Relaxed structures: I4/mmm BaO2(001) on Fd-3m ZnAl2O4(100)

5 cells of BaO2(001) on 2 of ZnAl2O4(100), with [2-10] along [001]; the film is strained by −4.9% and −4.9% in the plane and +2.4% along its normal. The learned potential PET-MAD placed the film on the substrate, for up to three pairs of terminations. DFT then relaxed up to 6 Å on each side of the interface, with the rest of the substrate held and the rest of the film rigid, and the same atoms of each slab alone.

The interface (36 Al, 30 Ba, 132 O and 18 Zn atoms), relaxed in r2SCAN+rVV10:
216
Lattice="5.7 5.7 0 -5.7 5.7 0 0 0 53.76" pbc="T T F"
O 1.222 3.282 7.044
O 1.222 8.982 7.044
O -1.501 5.044 7.536
O 4.199 5.044 7.536
Al -0.114 4.091 7.625
Al -0.114 9.791 7.625
Zn 2.373 2.898 8.432
Zn 2.373 8.599 8.432
O -0.05 1.139 9.339
Al -1.512 5.674 9.258
Al 4.188 5.674 9.258
O -0.05 6.839 9.339
O 0.074 4.367 9.4
O 0.074 10.068 9.4
O -2.944 6.97 9.465
O 2.756 6.97 9.465
O -2.965 4.435 9.626
O 2.735 4.435 9.626
Al -4.379 5.715 9.685
Al 1.321 5.715 9.685
Zn -0.014 2.701 10.467
Zn -0.014 8.401 10.467
O -1.62 5.708 11.328
O 4.08 5.708 11.328
Al -2.848 4.278 11.491
Al 2.852 4.278 11.491
O -4.125 5.733 11.473
O 1.575 5.733 11.473
Al -2.834 7.133 11.491
Al 2.866 7.133 11.491
O -1.586 2.848 11.59
O 1.579 2.838 11.599
O -1.586 8.548 11.59
O 1.579 8.538 11.599
Zn -0.079 5.7 12.505
Zn 5.621 5.7 12.505
O -2.85 4.113 13.389
O 2.85 4.113 13.389
O -2.85 7.287 13.389
O 2.85 7.287 13.389
Al -1.425 2.85 13.504
Al 1.425 2.85 13.504
Al -1.425 8.55 13.504
Al 1.425 8.55 13.504
O 0 1.587 13.618
O 0 4.113 13.618
O 0 7.287 13.618
O 0 9.813 13.618
Zn -2.85 5.7 14.511
Zn 2.85 5.7 14.511
O -1.263 2.85 15.405
O 1.263 2.85 15.405
O -1.263 8.55 15.405
O 1.263 8.55 15.405
Al 0 1.425 15.519
Al 0 4.275 15.519
Al 0 7.125 15.519
Al 0 9.975 15.519
O -4.437 5.7 15.634
O -1.263 5.7 15.634
O 1.263 5.7 15.634
O 4.437 5.7 15.634
Zn -2.85 2.85 16.527
Zn 2.85 2.85 16.527
O 0 1.263 17.42
O 0 4.437 17.42
O 0 6.963 17.42
O 0 10.137 17.42
Al -4.275 5.7 17.534
Al -1.425 5.7 17.534
Al 1.425 5.7 17.534
Al 4.275 5.7 17.534
O -2.85 4.437 17.649
O 2.85 4.437 17.649
O -2.85 6.963 17.649
O 2.85 6.963 17.649
Zn 0 2.85 18.542
Zn 0 8.55 18.542
O -4.113 5.7 19.435
O -1.587 5.7 19.435
O 1.587 5.7 19.435
O 4.113 5.7 19.435
Al -2.85 4.275 19.55
Al 2.85 4.275 19.55
Al -2.85 7.125 19.55
Al 2.85 7.125 19.55
O -1.587 2.85 19.664
O 1.587 2.85 19.664
O -1.587 8.55 19.664
O 1.587 8.55 19.664
Zn 5.694 5.697 20.504
Zn 0.009 5.71 20.587
O -2.863 4.089 21.442
O -2.84 7.314 21.439
O 2.863 4.143 21.471
O 2.837 7.255 21.458
O 0.044 1.574 21.606
Al -1.438 2.82 21.595
Al 1.423 2.899 21.567
Al 1.433 8.508 21.592
Al -1.429 8.563 21.581
O 0.021 9.81 21.623
O -0.045 4.119 21.698
O -0.034 7.288 21.75
Zn -2.829 5.701 22.406
Zn 2.912 5.723 22.688
Al 0.018 1.407 23.448
O 1.29 2.802 23.439
Al 0.04 10.048 23.437
O -1.263 2.743 23.453
O 1.235 8.624 23.504
Al -0.141 4.187 23.644
O -1.253 8.643 23.557
O 1.197 5.654 23.651
O 4.598 5.702 23.693
Al -0.023 7.147 23.706
O -4.327 5.71 23.809
O -1.418 5.755 23.808
Zn 2.81 3.012 24.661
Al -2.844 5.743 25.034
O 0.085 4.18 25.405
Zn 1.888 8.509 25.418
Al 1.22 5.471 25.511
O 0.608 7.128 25.592
O -2.862 7.257 25.821
O -3.015 4.324 25.991
O 2.844 4.816 26.019
O 1.881 4.898 27.216
Ba -0.771 3.459 27.614
O 0.564 1.136 27.711
O 2.743 7.826 27.721
O -0.468 9.161 27.835
O -1.679 5.9 27.964
Ba -2.895 8.119 28.188
Ba -3.9 4.649 28.593
Ba 4.116 5.756 28.562
Ba 0.537 6.923 28.645
O 0.562 1.404 29.18
O 2.929 7.99 29.194
O -1.439 5.391 29.336
O -0.601 9.152 29.321
O -0.464 3.516 31.275
O -3.957 4.627 31.278
O 3.991 5.721 31.274
O 0.676 6.866 31.283
O -2.8 8.083 31.266
Ba 0.62 1.224 31.941
Ba -1.655 5.76 31.989
Ba 2.946 8.065 31.956
Ba -0.511 9.169 32.026
Ba 1.753 4.606 32.199
O -0.51 3.482 32.763
O -3.93 4.622 32.763
O 4.05 5.762 32.763
O 0.63 6.902 32.763
O -2.79 8.042 32.763
O 0.629 1.202 34.759
O 1.769 4.622 34.759
O -1.651 5.762 34.759
O 2.909 8.042 34.759
O -0.511 9.182 34.759
Ba -0.511 3.483 35.506
Ba -3.931 4.623 35.506
Ba 4.049 5.763 35.506
Ba 0.629 6.904 35.506
Ba -2.791 8.043 35.506
O 0.63 1.202 36.252
O 1.77 4.622 36.252
O -1.65 5.762 36.252
O 2.91 8.042 36.252
O -0.51 9.182 36.252
O -0.511 3.482 38.249
O -3.931 4.622 38.249
O 4.049 5.762 38.249
O 0.629 6.902 38.249
O -2.791 8.042 38.249
Ba 0.629 1.204 38.995
Ba 1.769 4.623 38.995
Ba -1.651 5.763 38.995
Ba 2.909 8.043 38.995
Ba -0.511 9.184 38.995
O -0.51 3.482 39.742
O -3.93 4.622 39.742
O 4.05 5.762 39.742
O 0.63 6.902 39.742
O -2.79 8.042 39.742
O 0.629 1.202 41.738
O 1.769 4.622 41.738
O -1.651 5.762 41.738
O 2.909 8.042 41.738
O -0.511 9.182 41.738
Ba -0.512 3.481 42.472
Ba -3.932 4.62 42.472
Ba 4.048 5.761 42.472
Ba 0.628 6.901 42.472
Ba -2.792 8.04 42.472
O 0.629 1.204 43.221
O 1.769 4.623 43.221
O -1.652 5.764 43.221
O 2.909 8.043 43.221
O -0.511 9.184 43.221
O -0.513 3.474 45.209
O -3.933 4.614 45.209
O 4.047 5.754 45.209
O 0.627 6.894 45.209
O -2.793 8.034 45.209
Ba 0.628 1.192 45.945
Ba 1.768 4.612 45.945
Ba -1.652 5.752 45.945
Ba 2.908 8.032 45.945
Ba -0.513 9.172 45.945
O -0.511 3.473 46.703
O -3.931 4.613 46.703
O 4.049 5.753 46.703
O 0.629 6.893 46.703
O -2.791 8.033 46.703

The strained slab of I4/mmm BaO2(001) alone (30 Ba and 60 O atoms), relaxed in r2SCAN+rVV10:
90
Lattice="5.7 5.7 0 -5.7 5.7 0 0 0 32" pbc="T T F"
O 0.636 1.197 6.55
O 1.779 4.618 6.549
O -1.643 5.758 6.547
O 2.918 8.038 6.549
O -0.502 9.179 6.55
Ba -0.504 3.478 7.303
Ba -3.924 4.618 7.306
Ba 4.056 5.757 7.312
Ba 0.636 6.898 7.302
Ba -2.784 8.037 7.305
O 0.636 1.2 8.043
O 1.774 4.619 8.042
O -1.643 5.76 8.041
O 2.915 8.04 8.043
O -0.503 9.177 8.043
O -0.502 3.488 10.03
O -3.922 4.629 10.03
O 4.058 5.768 10.03
O 0.638 6.907 10.03
O -2.782 8.048 10.03
Ba 0.637 1.205 10.778
Ba 1.777 4.625 10.778
Ba -1.642 5.766 10.777
Ba 2.917 8.046 10.777
Ba -0.502 9.184 10.777
O -0.501 3.487 11.513
O -3.921 4.627 11.513
O 4.059 5.767 11.513
O 0.639 6.907 11.513
O -2.781 8.047 11.513
O 0.639 1.207 13.509
O 1.779 4.627 13.509
O -1.641 5.767 13.509
O 2.919 8.047 13.509
O -0.501 9.187 13.509
Ba -0.502 3.488 14.256
Ba -3.922 4.628 14.256
Ba 4.058 5.768 14.256
Ba 0.638 6.908 14.256
Ba -2.782 8.048 14.256
O 0.639 1.207 15.003
O 1.779 4.627 15.003
O -1.641 5.767 15.003
O 2.919 8.047 15.003
O -0.501 9.187 15.003
O -0.501 3.487 16.999
O -3.921 4.627 16.999
O 4.059 5.767 16.999
O 0.639 6.907 16.999
O -2.781 8.047 16.999
Ba 0.638 1.208 17.746
Ba 1.778 4.628 17.746
Ba -1.642 5.768 17.746
Ba 2.918 8.048 17.746
Ba -0.502 9.188 17.746
O -0.501 3.487 18.492
O -3.921 4.627 18.492
O 4.059 5.767 18.492
O 0.639 6.907 18.492
O -2.781 8.047 18.492
O 0.639 1.207 20.488
O 1.779 4.627 20.488
O -1.641 5.767 20.488
O 2.919 8.047 20.488
O -0.501 9.187 20.488
Ba -0.503 3.485 21.223
Ba -3.923 4.625 21.223
Ba 4.057 5.765 21.223
Ba 0.637 6.905 21.223
Ba -2.783 8.045 21.223
O 0.638 1.208 21.972
O 1.778 4.628 21.972
O -1.642 5.768 21.972
O 2.918 8.048 21.972
O -0.502 9.188 21.972
O -0.504 3.478 23.959
O -3.924 4.619 23.959
O 4.056 5.758 23.959
O 0.636 6.899 23.959
O -2.784 8.039 23.959
Ba 0.637 1.197 24.696
Ba 1.777 4.617 24.696
Ba -1.643 5.757 24.696
Ba 2.917 8.037 24.696
Ba -0.503 9.177 24.696
O -0.502 3.478 25.453
O -3.922 4.618 25.453
O 4.058 5.758 25.453
O 0.638 6.898 25.453
O -2.782 8.038 25.453

The interface (36 Al, 30 Ba, 132 O and 18 Zn atoms), relaxed in r2SCAN+rVV10:
216
Lattice="5.7 5.7 0 -5.7 5.7 0 0 0 53.76" pbc="T T F"
O 1.256 3.025 6.867
O 1.256 8.725 6.867
O -1.605 4.468 7.376
O 4.095 4.468 7.376
Al -0.073 3.745 7.543
Al -0.073 9.445 7.543
Zn -2.972 3.066 8.008
Zn 2.728 3.066 8.008
O -0.095 1.133 9.045
O -0.095 6.833 9.045
Al -1.513 5.597 9.104
Al 4.187 5.597 9.104
O 0.087 4.39 9.201
O -2.906 6.961 9.189
O 2.794 6.961 9.189
O 0.087 10.09 9.201
O -2.988 4.457 9.433
O 2.712 4.457 9.433
Al -4.361 5.763 9.416
Al 1.339 5.763 9.416
Zn -0.001 2.673 10.252
Zn -0.001 8.373 10.252
O -1.617 5.708 11.109
O 4.083 5.708 11.109
O -4.143 5.772 11.22
O 1.557 5.772 11.22
Al -2.835 7.148 11.234
Al 2.865 7.148 11.234
Al -2.876 4.289 11.271
Al 2.824 4.289 11.271
O 1.567 2.847 11.379
O -1.588 2.855 11.36
O 1.567 8.547 11.379
O -1.588 8.555 11.36
Zn -0.071 5.702 12.28
Zn 5.629 5.702 12.28
O -2.85 4.113 13.161
O 2.85 4.113 13.161
O -2.85 7.287 13.161
O 2.85 7.287 13.161
Al -1.425 2.85 13.275
Al 1.425 2.85 13.275
Al -1.425 8.55 13.275
Al 1.425 8.55 13.275
O 0 1.587 13.39
O 0 4.113 13.39
O 0 7.287 13.39
O 0 9.813 13.39
Zn -2.85 5.7 14.283
Zn 2.85 5.7 14.283
O -1.263 2.85 15.176
O 1.263 2.85 15.176
O -1.263 8.55 15.176
O 1.263 8.55 15.176
Al 0 1.425 15.29
Al 0 4.275 15.29
Al 0 7.125 15.29
Al 0 9.975 15.29
O -4.437 5.7 15.405
O -1.263 5.7 15.405
O 1.263 5.7 15.405
O 4.437 5.7 15.405
Zn -2.85 2.85 16.298
Zn 2.85 2.85 16.298
O 0 1.263 17.191
O 0 4.437 17.191
O 0 6.963 17.191
O 0 10.137 17.191
Al -4.275 5.7 17.306
Al -1.425 5.7 17.306
Al 1.425 5.7 17.306
Al 4.275 5.7 17.306
O -2.85 4.437 17.42
O 2.85 4.437 17.42
O -2.85 6.963 17.42
O 2.85 6.963 17.42
Zn 0 2.85 18.313
Zn 0 8.55 18.313
O -4.113 5.7 19.206
O -1.587 5.7 19.206
O 1.587 5.7 19.206
O 4.113 5.7 19.206
Al -2.85 4.275 19.321
Al 2.85 4.275 19.321
Al -2.85 7.125 19.321
Al 2.85 7.125 19.321
O -1.587 2.85 19.436
O 1.587 2.85 19.436
O -1.587 8.55 19.436
O 1.587 8.55 19.436
Zn -0.011 5.669 20.291
Zn 0.005 11.356 20.337
O 2.852 4.082 21.238
O -2.857 4.156 21.246
O 2.863 7.294 21.19
Al -1.453 2.895 21.337
O -2.856 7.259 21.266
Al 1.414 8.569 21.298
O -0.059 1.584 21.422
Al 1.436 2.801 21.363
O 0.044 4.085 21.413
O -0.011 7.269 21.358
Al -1.425 8.536 21.395
O -0.025 9.816 21.515
Zn 2.893 5.699 22.215
Zn -2.824 5.731 22.559
O 1.312 8.395 23.091
Al -0.119 1.413 23.246
Al 0.06 7.026 23.201
O 1.203 2.81 23.311
O -1.29 2.903 23.299
Al 0.071 4.284 23.259
O -1.076 5.649 23.401
O -1.181 8.455 23.355
O -4.594 5.8 23.525
Al 0.104 9.852 23.533
O 1.388 5.666 23.575
O 4.33 5.743 23.608
Zn 2.697 8.662 24.43
Zn -2.808 8.246 24.718
Al 2.895 5.725 24.846
O 1.046 9.678 25.17
Al -4.327 5.677 25.518
O 2.921 4.203 25.565
O -2.907 6.61 25.601
O 2.796 7.239 25.607
O -0.128 0.523 26.365
O -4.88 5.546 27.359
O -0.358 7.358 27.651
Ba 1.888 8.62 27.695
O -1.45 4.104 27.811
Ba -1.575 9.786 27.86
O 1.778 2.954 27.954
O 2.97 6.383 28.141
Ba -2.563 6.452 28.496
Ba -0.472 1.853 28.763
Ba 0.77 5.22 28.862
O -0.231 7.746 29.093
O -1.859 4.029 29.25
O 1.925 2.872 29.433
O 3.279 5.902 29.504
O -0.343 1.784 31.418
O 0.718 5.221 31.425
O -2.675 6.328 31.403
O 1.897 8.662 31.408
O -1.472 9.806 31.414
Ba 1.942 2.95 32.114
Ba 3.042 6.356 32.138
Ba -0.377 7.531 32.104
Ba -1.541 4.063 32.167
Ba -4.94 5.203 32.287
O -0.374 1.798 32.902
O 0.766 5.218 32.902
O -2.654 6.358 32.902
O 1.906 8.638 32.902
O -1.514 9.778 32.902
O 1.906 2.938 34.898
O -1.514 4.077 34.898
O -4.934 5.218 34.898
O 3.046 6.357 34.898
O -0.374 7.497 34.898
Ba -0.375 1.799 35.645
Ba 0.765 5.219 35.645
Ba -2.655 6.359 35.645
Ba 1.905 8.639 35.645
Ba -1.515 9.779 35.645
O 1.906 2.937 36.391
O -1.514 4.077 36.391
O -4.934 5.218 36.391
O 3.046 6.358 36.391
O -0.374 7.498 36.391
O -0.374 1.798 38.388
O 0.766 5.218 38.388
O -2.654 6.357 38.388
O 1.906 8.637 38.388
O -1.514 9.777 38.388
Ba 1.905 2.939 39.135
Ba -1.515 4.079 39.135
Ba -4.935 5.219 39.135
Ba 3.045 6.359 39.135
Ba -0.375 7.499 39.135
O -0.374 1.798 39.881
O 0.766 5.218 39.881
O -2.654 6.358 39.881
O 1.906 8.638 39.881
O -1.514 9.778 39.881
O 1.906 2.938 41.877
O -1.514 4.077 41.877
O -4.934 5.218 41.877
O 3.046 6.357 41.877
O -0.374 7.497 41.877
Ba -0.376 1.796 42.611
Ba 0.764 5.216 42.611
Ba -2.656 6.356 42.611
Ba 1.904 8.636 42.611
Ba -1.516 9.776 42.611
O 1.905 2.939 43.36
O -1.515 4.079 43.36
O -4.935 5.219 43.36
O 3.045 6.359 43.36
O -0.375 7.499 43.36
O -0.377 1.789 45.348
O 0.763 5.209 45.348
O -2.657 6.349 45.348
O 1.903 8.629 45.348
O -1.517 9.769 45.348
Ba 1.904 2.928 46.084
Ba -1.516 4.068 46.084
Ba -4.936 5.208 46.084
Ba 3.044 6.348 46.084
Ba -0.376 7.488 46.084
O -0.375 1.788 46.842
O 0.765 5.208 46.842
O -2.655 6.348 46.842
O 1.905 8.628 46.842
O -1.515 9.768 46.842
